Relaxed structures from a DFT study of interstitial C in SiC (P63mc); 4H polytype, on the C site with 4 Si at 1.89 Å

They can include metastable forms, forms that only their symmetry keeps from distorting, and reference structures, such as a clean host or a free molecule. Many lattices were held, and may come from another functional. Learned potentials proposed many of the starting structures, and made any amorphous part.

A supercell with the defect (81 C and 80 Si atoms, charge -2), relaxed in r2SCAN:
161
Lattice="-6.1558 10.6622 0 7.6948 -2.6655 -10.0772 -12.3116 -5.3311 0" pbc="T T T"
Si 0.015 -5.333 -10.074
Si -6.164 0.013 -10.068
Si -7.684 2.655 -10.059
Si -4.666 -2.616 -10.01
Si 6.078 0.02 -10.011
C -3.091 -5.321 -8.248
C -7.682 -2.66 -8.205
C -1.538 -2.669 -8.194
C 1.538 -2.666 -8.188
C 4.615 -2.669 -8.188
C -9.232 0.002 -8.191
C -6.153 0.008 -8.175
C -3.078 0.002 -8.185
C -0.005 -0.001 -8.188
C 3.07 -0.016 -8.202
C -10.772 2.666 -8.19
C -7.684 2.664 -8.173
C -4.613 2.665 -8.185
C -1.539 2.668 -8.193
C 1.544 2.662 -8.191
C -6.15 5.328 -8.184
C -3.076 5.33 -8.187
C 0 5.332 -8.196
C -6.187 -5.342 -8.143
C -4.618 -2.633 -8.141
Si -4.595 -6.203 -7.584
Si -3.08 -3.582 -7.584
Si -0.004 -3.558 -7.562
Si -7.693 -0.889 -7.556
Si -1.543 -0.896 -7.557
Si 1.535 -0.888 -7.553
Si -9.232 1.783 -7.56
Si -3.077 1.777 -7.556
Si -0.004 1.778 -7.556
Si 3.105 1.761 -7.589
Si -4.621 4.442 -7.555
Si -1.538 4.445 -7.559
Si 1.539 4.448 -7.564
Si -7.731 4.463 -7.595
Si -3.079 7.108 -7.557
Si 0.006 7.112 -7.56
Si -6.15 -3.555 -7.548
Si -4.615 -0.876 -7.529
Si 4.607 -0.899 -7.536
Si -6.157 1.783 -7.547
C -7.693 -6.235 -5.654
C -9.167 -3.587 -5.736
C -6.131 -3.56 -5.66
C -3.065 -3.554 -5.668
C -10.78 -0.888 -5.678
C -7.691 -0.896 -5.66
C -1.536 -0.883 -5.663
C 1.541 -0.881 -5.659
C -12.312 1.769 -5.666
C -9.235 1.768 -5.665
C -6.159 1.775 -5.655
C -3.081 1.781 -5.664
C -0.003 1.791 -5.664
C -10.767 4.433 -5.668
C -7.697 4.442 -5.675
C -4.62 4.442 -5.659
C -1.55 4.45 -5.668
C -6.152 7.11 -5.664
C -3.081 7.11 -5.66
C -4.611 -0.878 -5.64
Si -10.697 -2.699 -5.125
Si -9.219 -5.337 -5.02
Si -6.144 -5.342 -5.041
Si -7.665 -2.68 -5.035
Si -4.595 -2.667 -5.037
Si -1.534 -2.662 -5.042
Si -9.24 -0.014 -5.037
Si -6.156 -0.002 -5.027
Si -3.069 0.009 -5.025
Si 0.008 0.017 -5.03
Si -13.847 2.661 -5.032
Si -10.773 2.658 -5.039
Si -7.703 2.667 -5.046
Si -4.625 2.664 -5.035
Si -1.548 2.683 -5.031
Si -9.232 5.329 -5.049
Si -6.164 5.33 -5.046
Si -3.086 5.336 -5.031
Si -0.01 5.323 -5.032
Si -4.617 8.006 -5.033
C -10.315 -2.879 -3.4
C -7.56 -2.684 -3.156
C -9.243 -0.019 -3.156
C 0.004 0.026 -3.158
C -12.379 0.051 -3.156
C -13.851 2.668 -3.15
C -7.716 2.656 -3.154
C -4.674 2.666 -3.151
C -1.67 2.702 -3.162
C -12.286 5.316 -3.151
C -9.228 5.323 -3.152
C -6.168 5.331 -3.153
C -7.676 8.005 -3.151
C -9.188 -5.397 -3.142
C -4.561 -2.665 -3.148
C -6.153 -0.004 -3.142
C -3.062 0.018 -3.139
C -10.778 2.639 -3.146
C -3.108 5.348 -3.141
C -4.617 8.004 -3.146
Si -9.121 -1.814 -2.56
Si -7.673 -4.46 -2.522
Si -10.74 -4.441 -2.518
Si -6.092 -1.788 -2.517
Si -3.048 -1.764 -2.52
Si -10.795 0.842 -2.506
Si -13.88 0.93 -2.515
Si -7.708 0.875 -2.519
Si -4.619 0.89 -2.52
Si -1.514 0.941 -2.504
Si -15.37 3.544 -2.513
Si -12.307 3.542 -2.521
Si -9.248 3.54 -2.523
Si -6.192 3.552 -2.521
Si -3.166 3.565 -2.518
Si -10.758 6.217 -2.524
Si -7.697 6.224 -2.523
Si -4.636 6.233 -2.518
Si -6.146 8.911 -2.523
Si -12.635 -1.617 -2.356
C -11.216 -2.546 -2.285
C -9.152 -1.772 -0.654
C -10.731 -4.529 -0.61
C -6.126 -1.78 -0.62
C -13.875 0.929 -0.62
C -10.787 0.869 -0.61
C -7.696 0.89 -0.625
C -4.618 0.887 -0.627
C -1.532 0.916 -0.608
C -15.382 3.547 -0.616
C -9.244 3.548 -0.624
C -12.309 3.551 -0.621
C -6.183 3.555 -0.626
C -3.143 3.562 -0.621
C -13.836 6.212 -0.617
C -10.765 6.22 -0.624
C -7.7 6.22 -0.627
C -4.632 6.228 -0.624
C -9.22 8.892 -0.624
C -6.159 8.888 -0.627
C -12.528 -1.656 -0.469
Si -10.85 -2.632 -0.4
Si -12.286 -5.319 -0.003
Si -9.231 -0.03 -0.01
Si -6.155 -0.005 -0.003
Si -3.068 0.009 -0.002
Si -16.928 2.676 -0.003
Si -10.778 2.651 0.001
Si -7.708 2.66 0
Si -4.649 2.661 -0.004
Si -12.307 5.33 -0.001
Si -9.236 5.328 -0.004
Si -6.164 5.332 -0.002
Si -3.087 5.343 -0.008
Si -10.758 7.999 0
Si -7.689 8.001 -0.006
